Relaxed point defects in Sc5Ni4Si6 (Immm)

Each is one defect in a periodic cell, named by the atoms that it adds and removes. Nearby atoms may have rearranged, and its site needn't be the most stable one. Unless it was free, the lattice is the bulk crystal's, which may come from another functional.

One interstitial He atom (HeNi16Sc20Si24), relaxed in r2SCAN with the lattice free:
61
Lattice="-5.8434 -4.5004 6.5433 -5.8434 -4.5004 -6.5433 15.5843 -0.0024 0" pbc="T T T"
Sc 1.93 -4.5 -6.534
Sc 5.837 -4.504 -6.534
Si 3.881 -5.682 -4.556
Si -3.907 -5.716 -4.504
Si -0.017 -5.713 -4.512
Si 7.774 -5.712 -4.508
Si -3.916 -3.29 -4.472
Si -0.018 -3.297 -4.502
Si 3.879 -3.283 -4.512
Si 7.78 -3.285 -4.471
Sc 1.933 -4.511 -2.955
Sc 5.828 -4.511 -2.954
Sc -5.86 -4.517 -2.945
Sc -1.965 -4.512 -2.948
Ni 3.881 -6.563 -2.391
Ni -7.807 -6.594 -2.247
Ni -3.915 -6.594 -2.244
Ni -0.018 -6.587 -2.249
Ni -0.016 -2.42 -2.239
Ni 3.883 -2.426 -2.239
Ni 7.778 -2.41 -2.218
Ni 11.669 -2.413 -2.222
Si -3.913 -4.509 -1.177
Si -0.018 -4.499 -1.18
Si 3.882 -4.531 -1.184
Si 7.776 -4.507 -1.178
He 3.883 -7.257 0.009
Sc -5.864 -6.069 0.009
Sc -1.962 -6.057 0.009
Sc 1.892 -6.063 0.009
Sc 5.864 -6.07 0.009
Sc -1.977 -2.942 0.009
Sc 1.949 -2.947 0.009
Sc 5.825 -2.946 0.009
Sc 9.727 -2.948 0.009
Sc -0.015 -0.213 0.009
Sc 3.876 -0.016 0.009
Si -3.913 -4.509 1.195
Si -0.018 -4.499 1.198
Si 3.882 -4.531 1.203
Si 7.776 -4.507 1.196
Ni 7.778 -2.41 2.236
Ni 11.669 -2.413 2.24
Ni -7.807 -6.594 2.265
Ni -3.915 -6.594 2.262
Ni -0.018 -6.587 2.267
Ni -0.016 -2.42 2.257
Ni 3.883 -2.426 2.258
Ni 3.881 -6.563 2.409
Sc -5.86 -4.517 2.963
Sc -1.965 -4.512 2.966
Sc 1.933 -4.511 2.973
Sc 5.828 -4.511 2.972
Si -3.907 -5.716 4.522
Si -0.017 -5.713 4.53
Si 7.774 -5.712 4.526
Si -3.916 -3.29 4.49
Si -0.018 -3.297 4.52
Si 3.879 -3.283 4.53
Si 7.78 -3.285 4.489
Si 3.881 -5.682 4.574

One interstitial C atom (CNi20Sc25Si30), relaxed in r2SCAN with the lattice free:
76
Lattice="0 -9.0212 0 -9.7558 -13.5319 -6.513 19.5116 27.0637 0" pbc="T T T"
Si -5.832 -9.027 -5.335
Si -1.932 -9.033 -5.338
Si 1.963 -0.02 -5.333
Si 5.858 -0.011 -5.338
Si 9.758 9.016 -5.335
Si 11.719 12.359 -4.596
Si -3.875 -12.326 -4.491
Si -3.895 -5.739 -4.501
Si 0.003 -5.725 -4.52
Si 0.012 -3.317 -4.509
Si 3.914 -3.317 -4.509
Si 3.922 3.296 -4.52
Si 7.821 3.282 -4.501
Si 7.8 5.716 -4.491
Si 11.719 14.82 -4.394
Ni -5.832 -11.122 -4.283
Ni -1.934 -11.125 -4.282
Ni -1.943 -6.942 -4.28
Ni 1.963 -2.111 -4.254
Ni 1.963 2.098 -4.328
Ni 5.869 2.079 -4.28
Ni 5.859 6.917 -4.282
Ni 9.758 6.921 -4.283
Ni -5.854 -15.962 -4.249
Ni 9.78 11.102 -4.249
Sc -3.887 -9.04 -3.576
Sc 0.013 -0.022 -3.562
Sc 3.913 -0.022 -3.562
Sc 7.813 9.003 -3.576
Sc 11.719 9.009 -3.572
Sc -1.943 -4.529 -2.955
Sc 1.963 -4.523 -2.959
Sc 5.868 4.492 -2.955
Sc 9.769 13.51 -2.969
Sc 13.668 13.51 -2.969
Ni 0.024 -2.43 -2.282
Ni 3.902 -2.43 -2.282
Ni 7.812 6.59 -2.251
Ni 11.719 11.421 -2.277
Ni 15.625 15.611 -2.251
Ni 0.002 -6.611 -2.248
Ni 3.924 2.41 -2.248
Ni 7.822 2.406 -2.249
Ni 11.719 15.63 -2.203
Ni 15.615 20.449 -2.249
Si 1.963 1.288 -2.137
Si -1.935 -10.25 -2.03
Si -1.955 -7.816 -2.04
Si 5.881 1.205 -2.04
Si 5.861 7.792 -2.03
Si 9.759 7.807 -2.011
Si 9.768 10.215 -2.022
Si 13.669 10.215 -2.022
Si 13.678 16.828 -2.011
Si 1.963 -1.173 -1.935
Si 0.002 -4.516 -1.196
Si 3.924 4.505 -1.196
Si 7.824 4.499 -1.193
Si 11.719 13.512 -1.198
Si 15.613 13.521 -1.193
Sc 1.963 -6.061 -0.009
Sc 1.963 -3.001 -0.009
C 1.963 -0.805 -0.009
Sc 4.007 -0.027 -0.009
Sc 5.875 2.942 -0.009
Sc 5.875 6.059 -0.009
Sc 9.768 6.056 -0.009
Sc 7.81 9.004 -0.009
Sc 11.719 8.992 -0.009
Sc 9.772 11.956 -0.009
Sc 13.665 11.956 -0.009
Sc 13.67 15.078 -0.009
Sc 15.627 18.025 -0.009
Sc 19.43 18.015 -0.009
Sc 17.562 20.984 -0.009
Sc 17.563 24.101 -0.009

One interstitial N atom (NNi20Sc25Si30), relaxed in r2SCAN with the lattice free:
76
Lattice="0 -9.0311 0 -9.7419 -13.5466 -6.5082 19.4839 27.0933 0" pbc="T T T"
Sc -7.801 -19.6 -6.502
Sc -7.801 -16.57 -6.502
N -7.801 -14.503 -6.502
Sc -9.724 -13.55 -6.502
Sc -5.878 -13.55 -6.502
Sc -3.893 -10.594 -6.502
Sc -3.897 -7.466 -6.502
Sc -0.005 -7.476 -6.502
Sc -1.953 -4.531 -6.502
Sc 1.941 -4.548 -6.502
Sc -0.001 -1.568 -6.502
Sc 3.883 -1.568 -6.502
Sc 3.886 1.555 -6.502
Sc 5.835 4.5 -6.502
Sc 7.775 7.468 -6.502
Sc 7.779 10.596 -6.502
Si -5.838 -9.032 -5.312
Si -1.948 -9.033 -5.318
Si 1.941 -0.013 -5.31
Si 5.83 -0.002 -5.318
Si 9.72 9.03 -5.312
Si -3.893 -12.331 -4.478
Si -3.913 -5.732 -4.488
Si -0.016 -5.725 -4.505
Si -0.008 -3.317 -4.497
Si 3.89 -3.317 -4.497
Si 3.898 3.306 -4.505
Si 7.795 3.299 -4.488
Si 7.775 5.731 -4.478
Si 11.683 12.351 -4.549
Si 11.683 14.847 -4.417
Ni -5.833 -11.116 -4.255
Ni -1.948 -11.126 -4.26
Ni -1.964 -6.94 -4.264
Ni 1.941 2.096 -4.283
Ni 5.846 2.091 -4.264
Ni 5.83 6.936 -4.26
Ni 9.715 6.947 -4.255
Ni -5.869 -15.971 -4.229
Ni 1.941 -2.106 -4.245
Ni 9.751 11.123 -4.229
Sc -3.897 -9.036 -3.553
Sc 7.779 9.026 -3.553
Sc 11.683 9.025 -3.552
Sc -0.003 -0.006 -3.536
Sc 3.885 -0.006 -3.536
Sc 9.739 13.541 -2.959
Sc 13.627 13.541 -2.959
Sc -1.963 -4.52 -2.942
Sc 1.941 -4.522 -2.944
Sc 5.845 4.511 -2.942
Ni 0.009 -2.424 -2.267
Ni 3.873 -2.424 -2.267
Ni 11.683 11.441 -2.25
Ni -0.027 -6.6 -2.241
Ni 3.908 2.431 -2.241
Ni 7.794 2.421 -2.235
Ni 7.778 6.607 -2.231
Ni 11.683 15.643 -2.212
Ni 15.588 15.638 -2.231
Ni 15.572 20.483 -2.235
Si 1.941 1.3 -2.078
Si -1.947 -10.247 -2.008
Si -1.967 -7.816 -2.018
Si 5.849 1.215 -2.018
Si 5.829 7.815 -2.008
Si 9.726 7.821 -1.991
Si 9.734 10.23 -1.999
Si 13.632 10.23 -1.999
Si 13.64 16.852 -1.991
Si 1.941 -1.195 -1.947
Si -0.022 -4.516 -1.183
Si 3.903 4.515 -1.183
Si 7.794 4.513 -1.178
Si 11.683 13.534 -1.186
Si 15.572 13.545 -1.178

One interstitial B atom (BNi20Sc25Si30), relaxed in r2SCAN with the lattice free:
76
Lattice="0 -8.9866 0 -9.7747 -13.4798 -6.5162 19.5494 26.9597 0" pbc="T T T"
Si -5.876 -8.996 -5.342
Si -1.948 -8.996 -5.336
Si 1.957 -0.009 -5.337
Si 5.861 -0.009 -5.336
Si 9.789 8.977 -5.342
Si -3.89 -12.268 -4.484
Si -3.89 -5.724 -4.484
Si 0.005 -5.705 -4.505
Si 0.005 -3.3 -4.505
Si 3.908 -3.3 -4.505
Si 3.908 3.282 -4.505
Si 7.804 3.263 -4.484
Si 7.804 5.705 -4.484
Si 11.731 12.287 -4.538
Si 11.731 14.655 -4.538
Ni -5.875 -15.889 -4.275
Ni -5.875 -11.09 -4.275
Ni -1.946 -11.082 -4.276
Ni -1.946 -6.91 -4.276
Ni 1.957 -2.097 -4.276
Ni 1.957 2.079 -4.276
Ni 5.859 2.077 -4.276
Ni 5.859 6.891 -4.276
Ni 9.788 6.884 -4.275
Ni 9.788 11.071 -4.275
Sc -3.919 -8.996 -3.585
Sc 0.005 -0.009 -3.567
Sc 3.908 -0.009 -3.567
Sc 7.832 8.977 -3.585
Sc 11.731 8.977 -3.575
Sc 1.957 -4.503 -2.953
Sc 9.78 13.471 -2.961
Sc 13.683 13.471 -2.961
Sc -1.943 -4.503 -2.943
Sc 5.856 4.484 -2.943
Ni 0.014 -6.596 -2.253
Ni 0.014 -2.409 -2.253
Ni 3.899 -2.409 -2.253
Ni 3.899 2.39 -2.253
Ni 7.829 2.398 -2.252
Ni 7.829 6.57 -2.252
Ni 11.731 11.383 -2.252
Ni 11.731 15.559 -2.252
Ni 15.633 15.556 -2.252
Ni 15.633 20.371 -2.252
Si -1.971 -10.217 -2.044
Si -1.971 -7.775 -2.044
Si 1.957 -1.193 -1.99
Si 1.957 1.175 -1.99
Si 5.884 1.212 -2.044
Si 5.884 7.756 -2.044
Si 9.78 7.775 -2.024
Si 9.78 10.18 -2.024
Si 13.682 10.18 -2.024
Si 13.682 16.761 -2.024
Si 0.014 -4.503 -1.187
Si 3.899 4.484 -1.187
Si 7.827 4.484 -1.192
Si 11.731 13.471 -1.191
Si 15.636 13.471 -1.192
Sc 1.957 -6.107 -0.006
Sc 1.957 -2.898 -0.006
B 1.957 -0.009 -0.006
Sc 4.237 -0.009 -0.006
Sc 5.875 2.936 -0.006
Sc 5.875 6.032 -0.006
Sc 9.778 6.042 -0.006
Sc 7.83 8.977 -0.006
Sc 11.731 8.977 -0.006
Sc 9.778 11.913 -0.006
Sc 13.685 11.913 -0.006
Sc 13.685 15.028 -0.006
Sc 15.633 17.964 -0.006
Sc 19.226 17.964 -0.006
Sc 17.587 20.909 -0.006
Sc 17.587 24.005 -0.006

One interstitial O atom (Ni20OSc25Si30), relaxed in r2SCAN with the lattice free:
76
Lattice="0 8.9966 0.0006 -9.7486 -13.4946 6.5501 19.4971 0 0" pbc="T T T"
Sc 5.842 2.938 0.001
Sc 17.559 2.938 0.001
Sc 9.745 6.05 0.002
Sc 13.655 6.05 0.002
Sc 11.7 8.976 0.001
O 1.952 8.064 0.386
Si 0.011 4.522 1.185
Si 3.892 4.522 1.185
Si 7.786 4.493 1.177
Si 11.7 4.489 1.178
Si 15.615 4.493 1.177
Si -1.926 -1.211 2.039
Si 5.829 -1.211 2.039
Si 9.739 -1.224 2.025
Si 13.661 -1.224 2.025
Si -1.955 1.209 2.025
Si 5.859 1.209 2.025
Si 9.734 1.18 1.999
Si 13.667 1.18 1.999
Si 1.952 -1.205 2.142
Ni 11.7 2.361 2.122
Ni 7.782 -2.414 2.243
Ni 15.619 -2.414 2.243
Si 1.952 1.331 2.165
Ni -0.021 2.438 2.249
Ni 3.924 2.438 2.249
Ni 0.003 -2.418 2.328
Ni 3.901 -2.418 2.328
Ni 11.7 -2.419 2.25
Ni 7.805 2.408 2.251
Ni 15.595 2.408 2.251
Sc 9.728 -4.479 2.94
Sc 13.672 -4.479 2.94
Sc -1.946 -4.502 2.957
Sc 1.952 -4.496 2.966
Sc 5.85 -4.502 2.957
Sc -3.893 -0.007 3.584
Sc -0.012 0.026 3.593
Sc 3.915 0.026 3.593
Sc 7.796 -0.007 3.584
Sc 11.7 -0.012 3.569
Si 11.7 -5.797 4.244
Ni -5.843 -6.917 4.263
Ni -1.962 -6.909 4.298
Ni 5.866 -6.909 4.298
Ni 9.747 -6.917 4.263
Ni -5.841 -2.094 4.296
Ni -1.943 -2.086 4.299
Ni 1.952 -2.116 4.327
Ni 5.847 -2.086 4.299
Ni 9.745 -2.094 4.296
Ni 1.952 -6.884 4.361
Si -3.903 -5.699 4.512
Si -0.013 -5.714 4.534
Si 3.916 -5.714 4.534
Si 7.807 -5.699 4.512
Si -3.889 -3.282 4.505
Si -0.011 -3.316 4.544
Si 3.914 -3.316 4.544
Si 7.792 -3.282 4.505
Si 11.7 -3.301 4.487
Si -5.848 -9 5.349
Si 9.751 -9 5.349
Si -1.96 -8.996 5.363
Si 1.952 -9 5.355
Si 5.864 -8.996 5.363
Sc -7.797 -10.558 6.54
Sc -0.006 -10.561 6.536
Sc 3.909 -10.561 6.536
Sc -7.797 -7.424 6.513
Sc -3.909 -7.425 6.54
Sc 7.812 -7.425 6.54
Sc -9.7 -4.474 6.533
Sc -5.893 -4.474 6.533
Sc -1.962 -4.511 6.55
Sc 5.866 -4.511 6.55

One interstitial F atom (FNi20Sc25Si30), relaxed in r2SCAN with the lattice free:
76
Lattice="0 -8.9904 0.0004 -9.7456 -13.4854 -6.5718 19.4913 0 0" pbc="T T T"
Sc -9.734 -22.318 -6.562
Sc -7.773 -19.556 -6.562
Sc 7.796 -19.556 -6.562
Sc -3.909 -19.543 -6.562
Sc 0.012 -19.54 -6.562
Sc 3.932 -19.543 -6.562
Sc -7.843 -16.354 -6.563
Sc -3.896 -16.415 -6.562
Sc 0.012 -16.438 -6.562
Sc 3.919 -16.415 -6.562
Sc 7.866 -16.354 -6.563
F 9.757 -15.367 -6.562
Sc -5.839 -13.486 -6.562
Sc -1.945 -13.495 -6.562
Sc 1.968 -13.495 -6.562
Sc 5.862 -13.486 -6.562
Si -5.859 -17.97 -5.374
Si -1.952 -17.981 -5.378
Si 1.975 -17.981 -5.378
Si 5.882 -17.97 -5.374
Si 9.757 -18.036 -5.343
Si 0.012 -12.331 -4.608
Si -3.885 -14.698 -4.518
Si 0.012 -14.727 -4.525
Si 3.908 -14.698 -4.518
Si -3.898 -12.286 -4.539
Si 3.921 -12.286 -4.539
Si 7.803 -12.306 -4.513
Si 11.712 -12.306 -4.513
Si 7.784 -14.723 -4.406
Si 11.731 -14.723 -4.406
Ni -1.944 -11.1 -4.367
Ni 1.967 -11.1 -4.367
Ni -5.818 -15.906 -4.283
Ni -1.946 -15.901 -4.301
Ni 1.969 -15.901 -4.301
Ni 5.841 -15.906 -4.283
Ni -5.846 -11.078 -4.304
Ni 5.869 -11.078 -4.304
Ni 9.757 -11.106 -4.3
Ni 9.757 -15.956 -4.07
Sc -3.905 -8.984 -3.609
Sc 0.012 -8.991 -3.614
Sc 3.928 -8.984 -3.609
Sc 7.813 -8.98 -3.578
Sc 11.701 -8.98 -3.578
Sc -1.932 -13.475 -2.974
Sc 1.956 -13.475 -2.974
Sc 5.84 -13.479 -2.943
Sc 9.757 -13.487 -2.938
Sc 13.674 -13.479 -2.943
Ni 0.012 -11.46 -2.482
Ni 3.928 -11.41 -2.27
Ni 7.8 -11.406 -2.251
Ni 11.714 -11.406 -2.251
Ni 15.587 -11.41 -2.27
Ni 0.012 -6.611 -2.253
Ni 3.9 -6.582 -2.248
Ni 7.802 -6.605 -2.186
Ni 11.712 -6.605 -2.186
Ni 15.615 -6.582 -2.248
Si -1.961 -10.228 -2.146
Si 1.985 -10.228 -2.146
Si 5.86 -10.203 -2.034
Si 9.757 -10.233 -2.028
Si 13.654 -10.203 -2.034
Si -1.943 -7.811 -2.04
Si 1.966 -7.811 -2.04
Si 5.848 -7.791 -2.014
Si 13.666 -7.791 -2.014
Si 9.757 -7.836 -1.945
Si 0.012 -4.55 -1.209
Si 3.886 -4.484 -1.178
Si 7.794 -4.496 -1.174
Si 11.72 -4.496 -1.174
Si 15.628 -4.484 -1.178
